Relaxed structures from a DFT study of BuSH adsorbed on diamond(100)-(2×1), with one H on each dimer atom

They can include metastable forms and reference structures, such as a clean host or a free molecule. Learned potentials proposed many of the starting structures, and made any amorphous part.

A slab (C132H42S), relaxed in r2SCAN+rVV10 with the first 64 atoms held:
175
Lattice="10.0616 0 0 0 10.0616 0 0 0 29" pbc="T T F"
H 0 0.053 5.001
H 2.515 0.054 5
H 5.031 0.055 5
H 7.546 0.054 5
H 0 2.539 5.028
H 2.516 2.54 5.028
H 5.031 2.541 5.029
H 7.546 2.54 5.028
H 0 5.085 5
H 2.516 5.085 5
H 5.031 5.085 5.001
H 7.546 5.085 5
H 0 7.57 5.028
H 2.517 7.57 5.029
H 5.031 7.57 5.028
H 7.545 7.57 5.029
C 0 0.473 6.012
C 2.515 0.473 6.011
C 5.031 0.474 6.012
C 7.546 0.473 6.011
C 0 2.096 6.029
C 2.515 2.097 6.029
C 5.031 2.097 6.03
C 7.546 2.097 6.029
C 0 5.504 6.012
C 2.515 5.504 6.012
C 5.031 5.504 6.012
C 7.546 5.504 6.012
C 0 7.127 6.03
C 2.516 7.127 6.03
C 5.031 7.127 6.029
C 7.546 7.127 6.03
C 1.258 0.11 6.818
C 3.773 0.11 6.818
C 6.288 0.11 6.818
C 8.804 0.11 6.818
C 1.258 2.446 6.843
C 3.773 2.446 6.844
C 6.289 2.446 6.844
C 8.804 2.446 6.843
C 1.258 5.141 6.818
C 3.773 5.141 6.819
C 6.288 5.141 6.819
C 8.804 5.141 6.818
C 1.258 7.477 6.843
C 3.774 7.477 6.843
C 6.288 7.477 6.843
C 8.804 7.477 6.843
C 1.258 3.808 7.638
C 3.773 3.808 7.638
C 6.289 3.808 7.638
C 8.804 3.808 7.638
C 1.258 8.839 7.638
C 3.773 8.839 7.638
C 6.288 8.839 7.638
C 8.804 8.839 7.638
C 1.258 1.258 7.823
C 3.773 1.258 7.823
C 6.288 1.258 7.823
C 8.804 1.258 7.823
C 1.258 6.289 7.823
C 3.773 6.289 7.824
C 6.288 6.289 7.824
C 8.804 6.289 7.823
C 0 3.809 8.563
C 2.515 3.809 8.563
C 5.031 3.809 8.563
C 7.546 3.809 8.563
C 0 8.839 8.563
C 2.515 8.839 8.563
C 5.03 8.839 8.563
C 7.546 8.839 8.563
C 0 1.261 8.674
C 2.515 1.261 8.675
C 5.031 1.261 8.675
C 7.546 1.261 8.675
C 0 6.292 8.675
C 2.515 6.292 8.675
C 5.031 6.292 8.676
C 7.546 6.292 8.675
C 0 2.556 9.456
C 2.516 2.556 9.456
C 5.031 2.556 9.456
C 7.546 2.556 9.456
C 0 7.587 9.457
C 2.515 7.587 9.457
C 5.03 7.587 9.457
C 7.546 7.587 9.457
C 0 0.008 9.568
C 2.515 0.008 9.569
C 5.031 0.008 9.569
C 7.546 0.008 9.568
C 0 5.039 9.569
C 2.515 5.039 9.569
C 5.031 5.039 9.569
C 7.546 5.039 9.569
C 1.258 2.558 10.307
C 3.773 2.558 10.308
C 6.288 2.558 10.308
C 8.804 2.558 10.307
C 1.258 7.589 10.309
C 3.773 7.589 10.309
C 6.288 7.589 10.309
C 8.804 7.589 10.309
C 1.258 0.009 10.494
C 3.773 0.009 10.494
C 6.288 0.009 10.493
C 8.804 0.009 10.493
C 1.258 5.04 10.495
C 3.773 5.04 10.495
C 6.289 5.04 10.495
C 8.804 5.04 10.495
C 1.258 1.371 11.288
C 3.773 1.371 11.288
C 6.288 1.37 11.287
C 8.804 1.371 11.286
C 1.258 3.707 11.313
C 3.773 3.706 11.313
C 6.288 3.706 11.314
C 8.804 3.707 11.313
C 1.258 6.402 11.29
C 3.773 6.402 11.29
C 6.288 6.402 11.29
C 8.804 6.402 11.29
C 1.258 8.738 11.314
C 3.773 8.738 11.314
C 6.288 8.738 11.313
C 8.804 8.738 11.313
C 0 1.721 12.1
C 2.516 1.721 12.102
C 5.031 1.719 12.103
C 7.547 1.719 12.098
C 0 3.343 12.119
C 2.516 3.344 12.119
C 5.031 3.342 12.12
C 7.547 3.342 12.119
C 0 6.752 12.103
C 2.515 6.753 12.104
C 5.031 6.753 12.104
C 7.546 6.753 12.103
C 0 8.376 12.12
C 2.515 8.376 12.121
C 5.031 8.376 12.121
C 7.545 8.376 12.119
H 2.517 1.28 13.104
H 5.03 1.274 13.103
H 7.547 1.268 13.095
H 10.06 1.277 13.1
H 0.001 3.764 13.13
H 2.518 3.766 13.129
H 5.029 3.763 13.132
H 7.548 3.764 13.131
H 0 6.312 13.106
H 2.515 6.312 13.106
H 5.031 6.313 13.106
H 7.546 6.313 13.106
H 0 8.794 13.132
H 2.516 8.796 13.132
H 5.033 8.797 13.132
H 7.54 8.794 13.131
H 8.309 0.016 14.879
H 6.623 2.133 14.94
H 0.747 0.382 14.988
H 1.643 2.735 15.029
H 9.207 2.336 15.076
C 8.217 0.583 15.81
H 2.737 1.616 15.845
C 0.646 1.012 15.88
S 6.526 1.248 15.948
C 9.312 1.63 15.909
C 1.744 2.067 15.888
H 8.29 9.927 16.631
H 0.763 0.342 16.738
H 9.179 2.213 16.826
H 1.693 2.678 16.792

A slab (C132H42S), relaxed in r2SCAN+rVV10 with the first 64 atoms held:
175
Lattice="10.0616 0 0 0 10.0616 0 0 0 29" pbc="T T F"
H 0 0.053 5.001
H 2.515 0.054 5
H 5.031 0.055 5
H 7.546 0.054 5
H 0 2.539 5.028
H 2.516 2.54 5.028
H 5.031 2.541 5.029
H 7.546 2.54 5.028
H 0 5.085 5
H 2.516 5.085 5
H 5.031 5.085 5.001
H 7.546 5.085 5
H 0 7.57 5.028
H 2.517 7.57 5.029
H 5.031 7.57 5.028
H 7.545 7.57 5.029
C 0 0.473 6.012
C 2.515 0.473 6.011
C 5.031 0.474 6.012
C 7.546 0.473 6.011
C 0 2.096 6.029
C 2.515 2.097 6.029
C 5.031 2.097 6.03
C 7.546 2.097 6.029
C 0 5.504 6.012
C 2.515 5.504 6.012
C 5.031 5.504 6.012
C 7.546 5.504 6.012
C 0 7.127 6.03
C 2.516 7.127 6.03
C 5.031 7.127 6.029
C 7.546 7.127 6.03
C 1.258 0.11 6.818
C 3.773 0.11 6.818
C 6.288 0.11 6.818
C 8.804 0.11 6.818
C 1.258 2.446 6.843
C 3.773 2.446 6.844
C 6.289 2.446 6.844
C 8.804 2.446 6.843
C 1.258 5.141 6.818
C 3.773 5.141 6.819
C 6.288 5.141 6.819
C 8.804 5.141 6.818
C 1.258 7.477 6.843
C 3.774 7.477 6.843
C 6.288 7.477 6.843
C 8.804 7.477 6.843
C 1.258 3.808 7.638
C 3.773 3.808 7.638
C 6.289 3.808 7.638
C 8.804 3.808 7.638
C 1.258 8.839 7.638
C 3.773 8.839 7.638
C 6.288 8.839 7.638
C 8.804 8.839 7.638
C 1.258 1.258 7.823
C 3.773 1.258 7.823
C 6.288 1.258 7.823
C 8.804 1.258 7.823
C 1.258 6.289 7.823
C 3.773 6.289 7.824
C 6.288 6.289 7.824
C 8.804 6.289 7.823
C 0 3.809 8.563
C 2.515 3.809 8.563
C 5.031 3.809 8.563
C 7.546 3.809 8.563
C 0 8.839 8.563
C 2.515 8.839 8.563
C 5.031 8.839 8.563
C 7.546 8.839 8.563
C 0 1.261 8.674
C 2.515 1.261 8.675
C 5.03 1.261 8.675
C 7.546 1.261 8.674
C 0 6.292 8.675
C 2.515 6.292 8.675
C 5.031 6.292 8.676
C 7.546 6.292 8.675
C 0 2.556 9.456
C 2.515 2.556 9.456
C 5.03 2.556 9.456
C 7.546 2.556 9.456
C 0 7.587 9.457
C 2.515 7.587 9.457
C 5.031 7.587 9.457
C 7.546 7.587 9.457
C 0 0.008 9.568
C 2.516 0.008 9.568
C 5.031 0.008 9.569
C 7.546 0.008 9.568
C 0 5.039 9.569
C 2.515 5.039 9.569
C 5.031 5.039 9.569
C 7.546 5.039 9.569
C 1.258 2.558 10.308
C 3.773 2.558 10.308
C 6.288 2.558 10.307
C 8.804 2.558 10.307
C 1.258 7.589 10.308
C 3.773 7.589 10.309
C 6.288 7.589 10.309
C 8.804 7.589 10.309
C 1.258 0.009 10.493
C 3.773 0.009 10.494
C 6.288 0.009 10.494
C 8.804 0.009 10.493
C 1.258 5.04 10.495
C 3.773 5.04 10.495
C 6.288 5.04 10.494
C 8.804 5.04 10.494
C 1.258 1.371 11.287
C 3.773 1.371 11.289
C 6.288 1.371 11.288
C 8.804 1.371 11.285
C 1.258 3.706 11.314
C 3.773 3.706 11.313
C 6.288 3.707 11.313
C 8.804 3.707 11.313
C 1.258 6.402 11.29
C 3.773 6.402 11.29
C 6.288 6.402 11.29
C 8.804 6.402 11.29
C 1.258 8.738 11.313
C 3.773 8.738 11.314
C 6.288 8.738 11.314
C 8.804 8.738 11.314
C -0.001 1.719 12.098
C 2.515 1.72 12.103
C 5.03 1.721 12.102
C 7.546 1.721 12.099
C 0 3.342 12.119
C 2.515 3.343 12.12
C 5.03 3.344 12.119
C 7.546 3.343 12.119
C 0 6.753 12.103
C 2.515 6.753 12.104
C 5.031 6.753 12.103
C 7.546 6.752 12.103
C 0.001 8.376 12.119
C 2.515 8.376 12.121
C 5.031 8.376 12.12
C 7.546 8.375 12.119
H 0.001 1.269 13.095
H 2.513 1.276 13.105
H 5.029 1.28 13.104
H 7.548 1.277 13.099
H 2.516 3.763 13.132
H 5.029 3.766 13.129
H 7.545 3.764 13.131
H 10.06 3.764 13.131
H 0 6.313 13.106
H 2.515 6.313 13.106
H 5.031 6.312 13.106
H 7.546 6.312 13.106
H 0.008 8.794 13.131
H 2.512 8.797 13.132
H 5.03 8.795 13.132
H 7.545 8.793 13.132
H 9.075 0.009 14.758
H 6.576 0.329 14.872
H 0.687 2.107 15.042
H 5.639 2.652 15.134
H 8.146 2.287 15.177
C 9.15 0.478 15.743
C 6.655 0.869 15.824
H 4.554 1.439 15.818
C 8.041 1.5 15.934
C 5.539 1.9 15.921
S 0.771 1.137 15.969
H 9.073 9.742 16.486
H 6.537 0.116 16.61
H 8.156 1.988 16.906
H 5.567 2.42 16.881

A slab (C132H42S), relaxed in r2SCAN+rVV10 with the first 64 atoms held:
175
Lattice="10.0616 0 0 0 10.0616 0 0 0 29" pbc="T T F"
H 0 0.053 5.001
H 2.515 0.054 5
H 5.031 0.055 5
H 7.546 0.054 5
H 0 2.539 5.028
H 2.516 2.54 5.028
H 5.031 2.541 5.029
H 7.546 2.54 5.028
H 0 5.085 5
H 2.516 5.085 5
H 5.031 5.085 5.001
H 7.546 5.085 5
H 0 7.57 5.028
H 2.517 7.57 5.029
H 5.031 7.57 5.028
H 7.545 7.57 5.029
C 0 0.473 6.012
C 2.515 0.473 6.011
C 5.031 0.474 6.012
C 7.546 0.473 6.011
C 0 2.096 6.029
C 2.515 2.097 6.029
C 5.031 2.097 6.03
C 7.546 2.097 6.029
C 0 5.504 6.012
C 2.515 5.504 6.012
C 5.031 5.504 6.012
C 7.546 5.504 6.012
C 0 7.127 6.03
C 2.516 7.127 6.03
C 5.031 7.127 6.029
C 7.546 7.127 6.03
C 1.258 0.11 6.818
C 3.773 0.11 6.818
C 6.288 0.11 6.818
C 8.804 0.11 6.818
C 1.258 2.446 6.843
C 3.773 2.446 6.844
C 6.289 2.446 6.844
C 8.804 2.446 6.843
C 1.258 5.141 6.818
C 3.773 5.141 6.819
C 6.288 5.141 6.819
C 8.804 5.141 6.818
C 1.258 7.477 6.843
C 3.774 7.477 6.843
C 6.288 7.477 6.843
C 8.804 7.477 6.843
C 1.258 3.808 7.638
C 3.773 3.808 7.638
C 6.289 3.808 7.638
C 8.804 3.808 7.638
C 1.258 8.839 7.638
C 3.773 8.839 7.638
C 6.288 8.839 7.638
C 8.804 8.839 7.638
C 1.258 1.258 7.823
C 3.773 1.258 7.823
C 6.288 1.258 7.823
C 8.804 1.258 7.823
C 1.258 6.289 7.823
C 3.773 6.289 7.824
C 6.288 6.289 7.824
C 8.804 6.289 7.823
C 0 3.809 8.563
C 2.516 3.809 8.563
C 5.031 3.809 8.563
C 7.546 3.809 8.563
C 0 8.839 8.563
C 2.515 8.839 8.563
C 5.031 8.839 8.563
C 7.546 8.839 8.563
C 0 1.261 8.675
C 2.516 1.261 8.675
C 5.03 1.261 8.675
C 7.546 1.26 8.675
C 0 6.292 8.675
C 2.515 6.292 8.675
C 5.031 6.292 8.676
C 7.546 6.292 8.675
C 0 2.556 9.456
C 2.516 2.556 9.456
C 5.03 2.556 9.457
C 7.546 2.555 9.456
C 0 7.587 9.457
C 2.515 7.587 9.457
C 5.031 7.587 9.457
C 7.546 7.587 9.457
C 0 0.008 9.569
C 2.515 0.008 9.569
C 5.031 0.008 9.569
C 7.546 0.008 9.569
C 0 5.039 9.568
C 2.515 5.039 9.569
C 5.031 5.039 9.569
C 7.546 5.039 9.569
C 1.258 2.558 10.307
C 3.773 2.558 10.309
C 6.288 2.558 10.307
C 8.803 2.558 10.307
C 1.258 7.589 10.308
C 3.773 7.589 10.309
C 6.289 7.589 10.309
C 8.804 7.589 10.309
C 1.258 0.009 10.494
C 3.773 0.009 10.495
C 6.288 0.009 10.494
C 8.804 0.008 10.494
C 1.258 5.04 10.494
C 3.773 5.04 10.494
C 6.289 5.04 10.494
C 8.804 5.04 10.494
C 1.258 1.371 11.288
C 3.773 1.371 11.29
C 6.288 1.371 11.288
C 8.804 1.371 11.288
C 1.258 3.707 11.311
C 3.773 3.707 11.313
C 6.288 3.707 11.313
C 8.804 3.707 11.311
C 1.258 6.402 11.289
C 3.773 6.402 11.289
C 6.289 6.402 11.29
C 8.804 6.402 11.29
C 1.257 8.738 11.313
C 3.773 8.738 11.314
C 6.289 8.738 11.314
C 8.804 8.738 11.314
C 0 1.721 12.102
C 2.514 1.721 12.103
C 5.031 1.721 12.103
C 7.546 1.719 12.1
C 0 3.344 12.116
C 2.515 3.344 12.119
C 5.031 3.344 12.12
C 7.546 3.343 12.118
C 0 6.753 12.103
C 2.516 6.753 12.102
C 5.031 6.753 12.103
C 7.547 6.753 12.103
C 0 8.376 12.121
C 2.515 8.376 12.12
C 5.031 8.376 12.12
C 7.547 8.376 12.121
H 0.006 1.275 13.102
H 2.511 1.28 13.106
H 5.032 1.279 13.105
H 7.541 1.267 13.098
H 0.002 3.77 13.123
H 2.515 3.764 13.13
H 5.031 3.764 13.131
H 7.543 3.769 13.128
H 0 6.312 13.106
H 2.517 6.314 13.105
H 5.03 6.312 13.106
H 7.547 6.313 13.107
H 0.001 8.797 13.131
H 2.513 8.795 13.132
H 5.031 8.794 13.132
H 7.549 8.794 13.133
H 8.406 2.382 14.824
H 9.2 4.751 14.946
H 1.609 5.218 14.988
H 0.781 2.824 15.06
S 9.261 0.396 15.719
C 8.922 2.186 15.767
C 9.799 4.548 15.842
C 0.969 5.442 15.846
H 0.7 6.499 15.792
C 0.094 3.064 15.879
H 8.212 2.391 16.571
H 9.156 4.791 16.695
H 1.564 5.29 16.749
H 0.629 2.835 16.807
H 9.781 0.3 16.954

A slab (C132H42S), relaxed in r2SCAN+rVV10 with the first 64 atoms held:
175
Lattice="10.0616 0 0 0 10.0616 0 0 0 29" pbc="T T F"
H 0 0.053 5.001
H 2.515 0.054 5
H 5.031 0.055 5
H 7.546 0.054 5
H 0 2.539 5.028
H 2.516 2.54 5.028
H 5.031 2.541 5.029
H 7.546 2.54 5.028
H 0 5.085 5
H 2.516 5.085 5
H 5.031 5.085 5.001
H 7.546 5.085 5
H 0 7.57 5.028
H 2.517 7.57 5.029
H 5.031 7.57 5.028
H 7.545 7.57 5.029
C 0 0.473 6.012
C 2.515 0.473 6.011
C 5.031 0.474 6.012
C 7.546 0.473 6.011
C 0 2.096 6.029
C 2.515 2.097 6.029
C 5.031 2.097 6.03
C 7.546 2.097 6.029
C 0 5.504 6.012
C 2.515 5.504 6.012
C 5.031 5.504 6.012
C 7.546 5.504 6.012
C 0 7.127 6.03
C 2.516 7.127 6.03
C 5.031 7.127 6.029
C 7.546 7.127 6.03
C 1.258 0.11 6.818
C 3.773 0.11 6.818
C 6.288 0.11 6.818
C 8.804 0.11 6.818
C 1.258 2.446 6.843
C 3.773 2.446 6.844
C 6.289 2.446 6.844
C 8.804 2.446 6.843
C 1.258 5.141 6.818
C 3.773 5.141 6.819
C 6.288 5.141 6.819
C 8.804 5.141 6.818
C 1.258 7.477 6.843
C 3.774 7.477 6.843
C 6.288 7.477 6.843
C 8.804 7.477 6.843
C 1.258 3.808 7.638
C 3.773 3.808 7.638
C 6.289 3.808 7.638
C 8.804 3.808 7.638
C 1.258 8.839 7.638
C 3.773 8.839 7.638
C 6.288 8.839 7.638
C 8.804 8.839 7.638
C 1.258 1.258 7.823
C 3.773 1.258 7.823
C 6.288 1.258 7.823
C 8.804 1.258 7.823
C 1.258 6.289 7.823
C 3.773 6.289 7.824
C 6.288 6.289 7.824
C 8.804 6.289 7.823
C 0 3.809 8.563
C 2.515 3.809 8.563
C 5.031 3.809 8.563
C 7.546 3.809 8.563
C 0 8.839 8.563
C 2.515 8.839 8.563
C 5.031 8.839 8.563
C 7.546 8.839 8.563
C 0 1.261 8.675
C 2.515 1.261 8.675
C 5.031 1.261 8.675
C 7.546 1.261 8.675
C 0 6.292 8.675
C 2.515 6.292 8.675
C 5.031 6.292 8.675
C 7.546 6.292 8.675
C 0 2.556 9.456
C 2.515 2.556 9.456
C 5.031 2.556 9.456
C 7.546 2.556 9.457
C 0 7.587 9.457
C 2.515 7.587 9.457
C 5.031 7.587 9.457
C 7.546 7.587 9.457
C 0 0.008 9.569
C 2.515 0.008 9.569
C 5.031 0.008 9.569
C 7.546 0.008 9.569
C 0 5.039 9.568
C 2.515 5.039 9.569
C 5.031 5.039 9.569
C 7.546 5.039 9.569
C 1.257 2.558 10.307
C 3.774 2.558 10.307
C 6.289 2.558 10.308
C 8.804 2.558 10.308
C 1.258 7.589 10.309
C 3.773 7.589 10.309
C 6.288 7.589 10.309
C 8.804 7.589 10.308
C 1.258 0.008 10.494
C 3.773 0.008 10.494
C 6.288 0.009 10.494
C 8.804 0.009 10.494
C 1.258 5.04 10.493
C 3.773 5.04 10.494
C 6.288 5.04 10.495
C 8.804 5.04 10.494
C 1.258 1.371 11.288
C 3.773 1.371 11.287
C 6.289 1.371 11.289
C 8.804 1.371 11.289
C 1.257 3.707 11.311
C 3.773 3.707 11.312
C 6.289 3.707 11.313
C 8.804 3.707 11.313
C 1.258 6.402 11.289
C 3.773 6.402 11.289
C 6.288 6.402 11.29
C 8.804 6.402 11.289
C 1.258 8.738 11.314
C 3.773 8.737 11.314
C 6.288 8.738 11.314
C 8.804 8.738 11.314
C 0.001 1.722 12.102
C 2.515 1.721 12.099
C 5.031 1.72 12.102
C 7.546 1.721 12.103
C 0 3.345 12.119
C 2.515 3.344 12.116
C 5.031 3.343 12.119
C 7.546 3.344 12.12
C 0 6.752 12.102
C 2.516 6.752 12.103
C 5.03 6.753 12.104
C 7.546 6.752 12.103
C 0 8.375 12.12
C 2.516 8.375 12.121
C 5.03 8.376 12.121
C 7.546 8.375 12.12
H -0.001 1.281 13.105
H 2.519 1.272 13.097
H 5.031 1.272 13.101
H 7.546 1.28 13.105
H 0 3.767 13.13
H 2.512 3.767 13.125
H 5.032 3.764 13.131
H 7.546 3.764 13.131
H 2.516 6.312 13.105
H 5.029 6.312 13.107
H 7.547 6.312 13.105
H 10.06 6.312 13.104
H 0 8.792 13.133
H 2.52 8.793 13.133
H 5.027 8.794 13.133
H 7.546 8.794 13.132
H 3.773 2.167 14.845
H 3.417 4.656 14.93
H 1.63 0.509 14.996
H 1.46 3.071 15.129
H 1.065 5.565 15.072
C 3.239 2.081 15.795
H 2.239 6.669 15.792
C 2.203 3.183 15.928
C 2.827 4.574 15.85
C 1.783 5.682 15.889
S 2.566 0.395 15.955
H 3.983 2.148 16.592
H 3.536 4.701 16.675
H 1.222 5.662 16.826
H 1.661 3.066 16.872
